Relaxed structures from a DFT study of Ir on In's site in InP (F-43m)

They can include metastable forms and reference structures, such as a clean host or a free molecule. Learned potentials proposed many of the starting structures, and made any amorphous part.

A periodic cell (In107IrP108, charge +2), relaxed in HSE06:
216
Lattice="0 0 17.7201 0 17.7203 0 -17.7203 0 0" pbc="T T T"
In -11.793 0 0
In -5.929 0 0
In -2.934 2.934 0.046
In -8.861 2.955 0
In -5.89 5.89 0.003
In 0 5.929 0
In -14.766 8.861 0
In -2.955 8.861 0
In -11.831 11.831 0.002
In 0 11.793 0
In -14.786 14.786 0.042
In -8.861 14.766 0
Ir -17.715 17.714 0.006
P -16.407 1.321 1.313
P -1.321 16.407 1.314
P -10.334 1.478 1.477
P -4.44 1.472 1.472
P -13.325 4.396 1.474
P -7.382 4.429 1.474
P -1.472 4.44 1.472
P -16.243 7.388 1.477
P -10.347 7.374 1.472
P -4.428 7.382 1.474
P -13.293 10.34 1.474
P -7.374 10.347 1.472
P -1.478 10.334 1.477
P -16.249 13.283 1.471
P -10.34 13.293 1.474
P -4.396 13.325 1.474
P -13.283 16.249 1.471
P -7.388 16.243 1.477
In -2.939 0.045 2.937
In -11.815 2.949 2.948
In -0.045 2.938 2.937
In -14.772 5.907 2.948
In -2.949 11.815 2.948
In -17.679 14.786 2.934
In -5.907 14.772 2.948
In -14.786 17.679 2.934
In -8.861 0 2.954
In -5.917 2.965 2.963
In -8.862 5.907 2.952
In -2.965 5.917 2.963
In -11.814 8.859 2.952
In -5.907 8.862 2.952
In 0 8.861 2.954
In -14.758 11.806 2.962
In -8.859 11.814 2.952
In -11.806 14.758 2.962
P -13.327 1.474 4.393
P -7.383 1.474 4.428
P -1.472 1.472 4.438
P -16.246 4.396 4.395
P -10.343 4.426 4.425
P -4.431 4.431 4.43
P -13.295 7.379 4.425
P -7.384 7.384 4.427
P -1.474 7.383 4.428
P -16.246 10.34 4.427
P -10.337 10.337 4.427
P -4.425 10.343 4.425
P -13.29 13.29 4.43
P -7.379 13.295 4.425
P -1.474 13.327 4.393
P -16.249 16.249 4.437
P -10.34 16.246 4.427
P -4.396 16.246 4.395
In -5.892 0.004 5.891
In 0 0 5.927
In -14.772 2.948 5.905
In -8.863 2.953 5.907
In -2.964 2.964 5.916
In -11.815 5.907 5.905
In -5.911 5.911 5.911
In -0.004 5.892 5.891
In -14.769 8.859 5.906
In -8.861 8.861 5.907
In -2.953 8.863 5.907
In -17.718 11.831 5.89
In -11.81 11.81 5.91
In -5.907 11.815 5.905
In -14.758 14.758 5.914
In -8.859 14.769 5.906
In -2.949 14.772 5.905
In -11.83 17.718 5.89
P -16.243 1.478 7.386
P -10.347 1.471 7.373
P -4.429 1.474 7.381
P -13.296 4.425 7.377
P -7.384 4.427 7.384
P -1.474 4.429 7.381
P -16.248 7.374 7.373
P -10.339 7.382 7.382
P -4.427 7.384 7.384
P -13.293 10.337 7.383
P -7.382 10.338 7.382
P -1.471 10.347 7.373
P -16.246 13.293 7.381
P -10.337 13.293 7.383
P -4.425 13.295 7.377
P -13.293 16.246 7.381
P -7.374 16.248 7.373
P -1.478 16.243 7.386
In -14.766 0 8.859
In -8.86 0.002 8.86
In -2.955 0 8.859
In -11.813 2.953 8.857
In -5.907 2.953 8.863
In 0 2.955 8.859
In -14.769 5.907 8.858
In -8.86 5.908 8.86
In -2.952 5.907 8.863
In -11.813 8.861 8.859
In -5.908 8.86 8.86
In -0.002 8.86 8.86
In -14.769 11.814 8.861
In -8.861 11.813 8.859
In -2.953 11.813 8.857
In -11.814 14.769 8.861
In -5.907 14.769 8.858
In 0 14.766 8.859
P -13.292 1.474 10.338
P -7.373 1.471 10.347
P -1.478 1.478 10.332
P -16.247 4.428 10.338
P -10.336 4.427 10.336
P -4.425 4.425 10.343
P -13.293 7.384 10.336
P -7.382 7.382 10.338
P -1.471 7.373 10.347
P -16.248 10.347 10.346
P -10.339 10.338 10.338
P -4.427 10.336 10.336
P -13.295 13.295 10.341
P -7.384 13.293 10.336
P -1.474 13.293 10.338
P -16.243 16.243 10.332
P -10.347 16.248 10.346
P -4.429 16.247 10.338
In -11.829 0.004 11.828
In 0 0 11.791
In -2.948 2.948 11.816
In -14.757 2.965 11.803
In -8.857 2.953 11.813
In -17.718 5.89 11.83
In -11.809 5.911 11.809
In -5.906 5.906 11.814
In -14.769 8.862 11.813
In -8.86 8.86 11.812
In -2.952 8.857 11.813
In -11.815 11.815 11.813
In -5.911 11.809 11.809
In -0.004 11.829 11.828
In -14.772 14.772 11.813
In -8.862 14.769 11.813
In -2.965 14.757 11.803
In -5.89 17.718 11.83
P -16.248 1.472 13.28
P -10.339 1.474 13.291
P -4.392 1.473 13.328
P -13.29 4.431 13.289
P -7.377 4.425 13.295
P -1.473 4.392 13.328
P -16.247 7.382 13.292
P -10.336 7.384 13.293
P -4.425 7.377 13.295
P -13.296 10.343 13.295
P -7.384 10.336 13.293
P -1.474 10.339 13.292
P -16.246 13.326 13.324
P -10.343 13.295 13.295
P -4.431 13.29 13.289
P -13.325 16.246 13.324
P -7.382 16.247 13.292
P -1.472 16.248 13.28
In -14.783 0.045 14.781
In -8.861 0 14.765
In -17.674 2.934 14.786
In -5.904 2.948 14.772
In -11.804 2.964 14.756
In -14.757 5.917 14.755
In -8.857 5.907 14.767
In -2.948 5.904 14.772
In -11.813 8.863 14.767
In -5.907 8.857 14.767
In 0 8.861 14.765
In -14.772 11.815 14.772
In -8.863 11.813 14.767
In -2.964 11.805 14.756
In -11.815 14.772 14.771
In -5.917 14.757 14.756
In -0.045 14.784 14.782
In -2.934 17.674 14.786
P -13.282 1.472 16.248
P -7.388 1.478 16.242
P -16.248 4.44 16.248
P -10.339 4.429 16.246
P -4.392 4.392 16.247
P -13.292 7.383 16.246
P -7.373 7.373 16.249
P -1.478 7.388 16.242
P -16.243 10.334 16.242
P -10.347 10.347 16.249
P -4.429 10.339 16.246
P -13.327 13.327 16.246
P -7.383 13.292 16.246
P -1.472 13.282 16.248
P -10.334 16.243 16.242
P -4.44 16.248 16.248
P -1.306 1.306 16.414
P -16.407 16.407 16.399
In -14.783 2.939 17.675
In -11.829 5.892 17.716
In -8.86 8.86 17.718
In -5.892 11.829 17.716
In -2.939 14.783 17.675

A periodic cell (In107IrP108, charge +1, net moment 1 μB), relaxed in HSE06:
216
Lattice="0 0 17.7201 0 17.7203 0 -17.7203 0 0" pbc="T T T"
In -2.948 2.947 -0.001
In -8.86 2.953 0
In -11.837 5.882 -0.001
In -5.901 5.902 -0.001
In -14.767 8.859 0.002
In -8.862 8.863 0
In -2.952 8.86 0
In -17.713 11.803 0.006
In -11.825 11.825 0.005
In -5.881 11.838 -0.001
In -14.782 14.784 0.037
In -8.858 14.766 0.002
In -11.802 17.714 0.006
P -16.388 1.26 1.329
P -1.262 16.393 1.326
P -10.334 1.476 1.478
P -4.427 1.477 1.463
P -13.336 4.381 1.467
P -7.38 4.427 1.474
P -1.477 4.425 1.462
P -16.244 7.382 1.476
P -10.348 7.369 1.47
P -4.426 7.38 1.473
P -13.288 10.333 1.477
P -7.368 10.348 1.47
P -1.475 10.334 1.477
P -16.235 13.275 1.483
P -10.332 13.288 1.477
P -4.381 13.337 1.467
P -13.272 16.235 1.484
P -7.382 16.244 1.476
In -2.903 0.03 2.899
In -11.821 2.944 2.949
In -0.028 2.901 2.899
In -14.774 5.895 2.946
In -2.943 11.822 2.948
In -17.682 14.789 2.93
In -5.895 14.774 2.946
In -14.784 17.683 2.933
In -5.906 2.956 2.954
In -8.861 5.904 2.95
In -2.955 5.905 2.953
In -17.718 8.859 2.953
In -11.812 8.853 2.953
In -5.902 8.862 2.95
In -14.755 11.801 2.965
In -8.852 11.812 2.953
In -11.799 14.754 2.966
In -8.858 17.719 2.954
P -13.317 1.467 4.403
P -7.378 1.474 4.425
P -1.467 1.468 4.431
P -16.253 4.38 4.382
P -10.343 4.423 4.423
P -4.428 4.428 4.427
P -13.296 7.372 4.424
P -7.383 7.384 4.424
P -1.474 7.378 4.425
P -16.243 10.333 4.432
P -10.334 10.334 4.427
P -4.422 10.344 4.422
P -13.284 13.284 4.436
P -7.372 13.296 4.424
P -1.465 13.319 4.401
P -16.235 16.237 4.444
P -10.332 16.243 4.433
P -4.38 16.254 4.382
In -5.881 0.001 5.882
In -14.772 2.944 5.898
In -8.862 2.949 5.903
In -2.955 2.956 5.905
In -11.815 5.902 5.905
In -5.908 5.909 5.905
In -0.001 5.881 5.882
In -14.767 8.853 5.908
In -8.858 8.859 5.906
In -2.949 8.863 5.903
In -17.715 11.828 5.893
In -11.807 11.807 5.913
In -5.901 11.816 5.905
In -14.755 14.755 5.919
In -8.852 14.767 5.908
In -2.943 14.772 5.898
In -17.713 17.714 5.916
In -11.826 17.715 5.894
P -16.242 1.475 7.385
P -10.346 1.472 7.375
P -4.425 1.474 7.379
P -13.298 4.423 7.376
P -7.386 4.429 7.379
P -1.474 4.426 7.379
P -16.25 7.368 7.372
P -10.339 7.382 7.38
P -4.428 7.386 7.379
P -13.293 10.334 7.386
P -7.381 10.34 7.38
P -1.471 10.346 7.374
P -16.243 13.289 7.387
P -10.334 13.293 7.386
P -4.422 13.298 7.376
P -13.288 16.243 7.387
P -1.475 16.243 7.385
P -7.368 16.25 7.372
In -8.862 -0.001 8.857
In -2.952 0 8.86
In -11.818 2.949 8.858
In -5.909 2.952 8.855
In 0 2.952 8.86
In -14.77 5.903 8.859
In -8.862 5.906 8.858
In -2.952 5.909 8.855
In -11.814 8.858 8.861
In -5.906 8.862 8.858
In 0.001 8.863 8.857
In -14.767 11.812 8.867
In -8.858 11.814 8.861
In -2.949 11.818 8.858
In -17.718 14.767 8.861
In -11.812 14.767 8.867
In -5.902 14.77 8.858
In -14.767 17.718 8.861
P -13.296 1.474 10.343
P -7.381 1.475 10.338
P -1.478 1.479 10.335
P -16.247 4.426 10.34
P -10.342 4.428 10.334
P -4.431 4.432 10.332
P -13.296 7.383 10.336
P -7.385 7.386 10.334
P -1.474 7.381 10.339
P -10.339 10.34 10.338
P -4.428 10.342 10.334
P -13.296 13.296 10.348
P -7.383 13.296 10.336
P -1.474 13.296 10.342
P -16.244 16.245 10.338
P -4.426 16.247 10.34
P -16.25 10.348 10.352
P -10.348 16.25 10.351
In -11.838 0.001 11.838
In -5.9 0.001 11.819
In -0.002 0.002 11.805
In -14.768 2.955 11.816
In -8.864 2.952 11.81
In -2.956 2.956 11.808
In -11.815 5.908 11.811
In -5.909 5.909 11.811
In -0.001 5.899 11.82
In -14.77 8.861 11.817
In -8.862 8.862 11.813
In -2.952 8.865 11.81
In -11.815 11.815 11.818
In -5.908 11.815 11.811
In -0.001 11.838 11.838
In -14.774 14.774 11.825
In -8.861 14.77 11.816
In -2.954 14.768 11.816
P -16.257 1.475 13.296
P -10.341 1.474 13.294
P -4.419 1.484 13.301
P -13.293 4.428 13.292
P -7.388 4.432 13.288
P -1.484 4.417 13.303
P -16.247 7.38 13.293
P -10.341 7.386 13.291
P -4.431 7.388 13.288
P -13.297 10.343 13.297
P -7.386 10.341 13.291
P -1.474 10.341 13.294
P -16.253 13.337 13.339
P -10.343 13.297 13.296
P -4.428 13.293 13.292
P -7.38 16.247 13.292
P -13.336 16.253 13.339
P -1.476 16.258 13.296
In -14.817 0.028 14.819
In -8.86 0 14.767
In -2.946 0.001 14.776
In -0.002 2.942 14.779
In -11.813 2.956 14.764
In -5.913 2.957 14.763
In -14.767 5.905 14.765
In -8.864 5.91 14.768
In -2.956 5.912 14.764
In -11.817 8.862 14.77
In -5.909 8.865 14.768
In 0 8.86 14.768
In -14.771 11.821 14.776
In -8.862 11.817 14.77
In -2.955 11.814 14.764
In -11.82 14.771 14.776
In -5.906 14.767 14.764
In -0.027 14.82 14.819
P -7.385 1.479 16.241
P -16.257 4.425 16.244
P -10.341 4.426 16.246
P -4.42 4.42 16.235
P -13.295 7.378 16.246
P -7.382 7.382 16.245
P -1.479 7.385 16.241
P -16.242 10.334 16.244
P -10.345 10.345 16.248
P -4.425 10.341 16.246
P -7.378 13.295 16.246
P -10.334 16.242 16.244
P -4.427 16.257 16.243
P -13.286 1.468 16.252
P -13.315 13.315 16.253
P -1.467 13.288 16.252
P -1.38 1.374 16.35
P -16.385 16.388 16.462
In -5.917 0.002 17.718
Ir -0.031 0.034 17.683
In -14.817 2.902 17.691
In -0.002 5.916 17.718
In -2.903 14.819 17.69

A periodic cell (In107IrP108, net moment 2 μB), relaxed in HSE06:
216
Lattice="0 0 17.7201 0 17.7203 0 -17.7203 0 0" pbc="T T T"
In -14.853 2.892 0.011
In -8.862 2.946 0.001
In -11.839 5.879 0.004
In -0.005 5.91 0.004
In -14.767 8.859 0.002
In -8.86 8.862 0.001
In -2.954 8.86 0
In -17.717 11.809 0
In -11.826 11.827 0
In -5.878 11.845 0
In -8.86 14.773 0
In -11.829 17.714 0.006
P -1.251 16.399 1.323
P -16.427 1.336 1.407
P -10.344 1.473 1.475
P -4.408 1.48 1.464
P -13.338 4.386 1.471
P -7.38 4.423 1.474
P -1.477 4.433 1.479
P -16.244 7.384 1.478
P -10.345 7.37 1.47
P -4.432 7.383 1.475
P -13.287 10.335 1.476
P -1.477 10.335 1.476
P -7.371 10.354 1.468
P -16.239 13.277 1.479
P -10.341 13.298 1.475
P -4.373 13.344 1.456
P -13.315 16.245 1.476
P -7.377 16.249 1.472
In -14.817 0.003 2.928
In -8.86 0 2.947
In -2.865 0.023 2.887
In -5.894 2.949 2.946
In -0.004 2.947 2.944
In -8.859 5.902 2.949
In -5.906 8.867 2.948
In -8.855 11.823 2.948
In -2.945 11.828 2.944
In -17.691 14.802 2.919
In -11.826 14.773 2.948
In -5.884 14.78 2.94
In -11.826 2.946 2.951
In -14.77 5.903 2.953
In -2.956 5.908 2.952
In -11.809 8.858 2.951
In 0 8.86 2.953
In -14.761 11.808 2.957
P -13.315 1.471 4.412
P -7.378 1.475 4.421
P -1.468 1.486 4.441
P -16.243 4.423 4.425
P -10.341 4.425 4.424
P -4.431 4.431 4.43
P -13.289 7.381 4.427
P -7.384 7.386 4.424
P -1.478 7.384 4.429
P -16.243 10.335 4.431
P -10.331 10.34 4.425
P -4.425 10.348 4.42
P -13.288 13.289 4.432
P -7.369 13.304 4.417
P -1.464 13.322 4.399
P -16.239 16.242 4.444
P -10.341 16.245 4.423
P -4.373 16.264 4.377
In -17.718 0 5.912
In -11.826 0 5.893
In -5.879 0 5.876
In -8.86 2.949 5.902
In -14.767 2.951 5.906
In -2.957 2.956 5.91
In -11.813 5.903 5.906
In -5.909 5.908 5.904
In -0.003 5.902 5.903
In -14.767 8.857 5.908
In -8.859 8.861 5.905
In -2.953 8.867 5.902
In -17.718 11.83 5.89
In -11.809 11.814 5.906
In -5.904 11.82 5.9
In -14.761 14.763 5.913
In -8.855 14.773 5.897
In -2.945 14.776 5.892
P -16.242 1.478 7.387
P -10.342 1.472 7.377
P -4.432 1.476 7.382
P -13.29 4.427 7.385
P -7.387 4.429 7.381
P -1.478 4.431 7.385
P -16.245 7.379 7.383
P -10.337 7.383 7.382
P -4.43 7.387 7.38
P -13.288 10.337 7.383
P -7.381 10.341 7.379
P -1.473 10.347 7.373
P -16.243 13.289 7.385
P -10.331 13.295 7.38
P -4.425 13.3 7.372
P -13.287 16.244 7.386
P -1.477 16.245 7.385
P -7.371 16.252 7.366
In -14.767 -0.001 8.862
In -8.86 -0.001 8.858
In -2.954 0 8.86
In -11.814 2.948 8.863
In -5.913 2.951 8.861
In -0.002 2.953 8.862
In -14.769 5.903 8.864
In -8.862 5.905 8.861
In -2.956 5.909 8.86
In -11.814 8.859 8.862
In -5.908 8.862 8.858
In -0.002 8.862 8.858
In -14.766 11.812 8.863
In -8.859 11.816 8.859
In -2.953 11.818 8.854
In -11.808 14.769 8.863
In -5.906 14.772 8.853
In 0 14.767 8.86
P -13.294 1.474 10.344
P -7.384 1.473 10.345
P -1.48 1.478 10.336
P -16.246 4.426 10.343
P -10.338 4.427 10.34
P -4.433 4.429 10.337
P -13.291 7.381 10.339
P -7.385 7.384 10.336
P -1.476 7.38 10.341
P -16.245 10.337 10.341
P -10.337 10.338 10.337
P -4.43 10.341 10.333
P -13.289 13.293 10.339
P -7.384 13.296 10.335
P -1.477 13.291 10.337
P -16.243 16.242 10.336
P -4.432 16.246 10.337
P -10.345 16.25 10.351
In -5.897 0.002 11.827
In -14.774 2.947 11.823
In -8.867 2.947 11.821
In -2.957 2.953 11.815
In -11.817 5.902 11.818
In -5.912 5.905 11.816
In -0.004 5.895 11.825
In -14.769 8.857 11.818
In -8.862 8.859 11.815
In -2.956 8.86 11.812
In -11.813 11.814 11.817
In -5.909 11.816 11.812
In -0.002 11.818 11.818
In -14.769 14.767 11.817
In -8.859 14.771 11.818
In -2.956 14.768 11.812
In -11.839 17.716 11.841
In -0.005 17.717 11.81
P -16.26 1.472 13.297
P -10.349 1.473 13.303
P -4.41 1.474 13.308
P -13.297 4.424 13.296
P -7.386 4.425 13.295
P -1.481 4.413 13.307
P -16.246 7.377 13.295
P -10.338 7.38 13.294
P -4.433 7.384 13.291
P -13.29 10.335 13.294
P -7.386 10.339 13.292
P -1.477 10.335 13.29
P -16.243 13.295 13.297
P -10.341 13.296 13.296
P -4.43 13.291 13.29
P -13.337 16.249 13.333
P -7.38 16.246 13.297
P -1.476 16.242 13.287
In -8.862 -0.001 14.774
In -2.902 0.015 14.793
In -11.838 2.94 14.781
In -0.016 2.923 14.797
In -5.9 2.951 14.769
In -14.774 5.897 14.774
In -8.867 5.899 14.773
In -2.957 5.905 14.768
In -11.814 8.857 14.773
In -5.912 8.86 14.77
In -0.002 8.859 14.768
In -14.767 11.814 14.769
In -8.86 11.819 14.772
In -2.957 11.811 14.764
In -11.825 14.769 14.774
In -5.894 14.775 14.772
In -0.003 14.777 14.773
In -14.852 17.709 14.827
P -7.38 1.475 16.245
P -16.261 4.423 16.248
P -10.349 4.417 16.248
P -4.41 4.412 16.247
P -13.294 7.376 16.247
P -7.383 7.375 16.247
P -1.48 7.384 16.243
P -16.242 10.333 16.242
P -10.342 10.343 16.248
P -4.431 10.338 16.244
P -13.315 13.309 16.25
P -7.377 13.3 16.245
P -1.467 13.281 16.234
P -10.344 16.246 16.247
P -4.408 16.257 16.24
P -13.326 1.461 16.259
P -1.353 1.355 16.365
P -16.426 16.314 16.383
Ir -17.692 0.021 17.698
In -5.893 0.003 17.718
In -2.902 2.926 17.705
In -5.897 5.894 17.718
In -14.817 14.793 17.717
In -2.864 14.835 17.698
